Relaxed structures from a DFT study of the gas-phase reaction Ru(chd)(CO)2 + Si(CH3)(OSiH3)3 → Ru(Si(OSiH3)3)(CH3)(chd)(CO)2; second reactant: a molecular model of a methyl, surface modeled: a low-k organosilicate, chd: 1,3-cyclohexadiene

They can include metastable forms and fragments. Learned potentials proposed many of the starting structures.

A free molecule (9 C, 20 H, 5 O, 1 Ru and 4 Si atoms, singlet), relaxed in ωB97X-D3(BJ):
39
pbc="F F F"
Ru -0.901 0.025 0.991
C -0.104 2.066 1.305
H 0.806 2.104 1.917
H 0.107 2.583 0.362
H -0.891 2.62 1.837
C -2.245 1.216 -0.26
H -1.955 2.25 -0.449
C -2.916 0.859 0.963
H -3.155 1.609 1.72
C -3.089 -0.529 1.16
H -3.435 -0.858 2.145
C -3.478 -1.419 -0.011
H -3.326 -2.475 0.26
H -4.564 -1.301 -0.174
C -2.696 -1.061 -1.29
H -3.393 -0.848 -2.119
H -2.079 -1.907 -1.626
C -1.816 0.162 -1.089
H -1.162 0.43 -1.923
C -0.358 -0.047 2.8
O -0.011 -0.06 3.888
C -0.664 -1.86 0.744
O -0.529 -2.984 0.606
Si 1.759 -1.854 -2.184
H 2.671 -1.029 -3.019
H 2.214 -3.266 -2.208
H 0.39 -1.777 -2.766
O 1.747 -1.344 -0.63
Si 1.253 0.095 0.042
O 1.354 1.16 -1.221
Si 2.595 2.121 -1.701
H 3.895 1.405 -1.616
H 2.345 2.515 -3.11
H 2.659 3.343 -0.857
O 2.491 0.462 1.068
Si 3.814 -0.411 1.501
H 4.584 0.401 2.476
H 3.409 -1.689 2.141
H 4.675 -0.706 0.327
